Relaxed crystal structures

LiBa3Zn4ScSi4TeO20 (C2), relaxed in r2SCAN:
{"group": "C2", "cell": {"a": 15.981, "b": 11.583, "c": 5.143, "beta": 106.94}, "sites": [["Ba", "2a", 0, 0, 0], ["Ba", "4c", 0.288, -0.0242, 0.2533], ["Li", "2b", 0, 0.3068, 0.5], ["Sc", "2b", 0, 0.6351, 0.5], ["Zn", "4c", 0.1412, 0.2619, 0.1653], ["Zn", "4c", 0.1458, 0.703, 0.1762], ["Si", "4c", 0.1511, 0.1133, 0.6495], ["Si", "4c", 0.151, 0.8531, 0.6657], ["Te", "2a", 0, 0.4802, 0], ["O", "4c", 0.1116, -0.0187, 0.5363], ["O", "4c", 0.4308, 0.0011, 0.6352], ["O", "4c", 0.0708, 0.3678, 0.8955], ["O", "4c", 0.0727, 0.602, 0.8978], ["O", "4c", 0.09, 0.2035, 0.439], ["O", "4c", 0.0921, 0.757, 0.46], ["O", "4c", 0.1445, 0.1199, 0.9585], ["O", "4c", 0.1392, 0.8468, 0.9685], ["O", "4c", 0.248, 0.3486, 0.3284], ["O", "4c", 0.2483, 0.6161, 0.3536]]}

PbZnSiO4 (Pna21), relaxed in r2SCAN:
{"group": "Pna2_1", "cell": {"a": 8.253, "b": 18.969, "c": 5.058}, "sites": [["Pb", "4a", 0.0361, 0.2307, 0], ["Pb", "4a", 0.1492, 0.4415, 0.0267], ["Zn", "4a", 0.0003, 0.0574, 0.4716], ["Zn", "4a", 0.1796, 0.6561, 0.9696], ["Si", "4a", 0.1986, 0.3226, 0.4735], ["Si", "4a", 0.2306, 0.0729, 0.9623], ["O", "4a", 0.036, 0.3544, 0.3223], ["O", "4a", 0.0698, 0.0351, 0.8331], ["O", "4a", 0.1107, 0.5254, 0.3993], ["O", "4a", 0.1507, 0.8714, 0.8886], ["O", "4a", 0.1696, 0.3191, 0.7894], ["O", "4a", 0.2016, 0.0804, 0.2812], ["O", "4a", 0.2196, 0.2433, 0.3455], ["O", "4a", 0.2486, 0.1519, 0.8353]]}
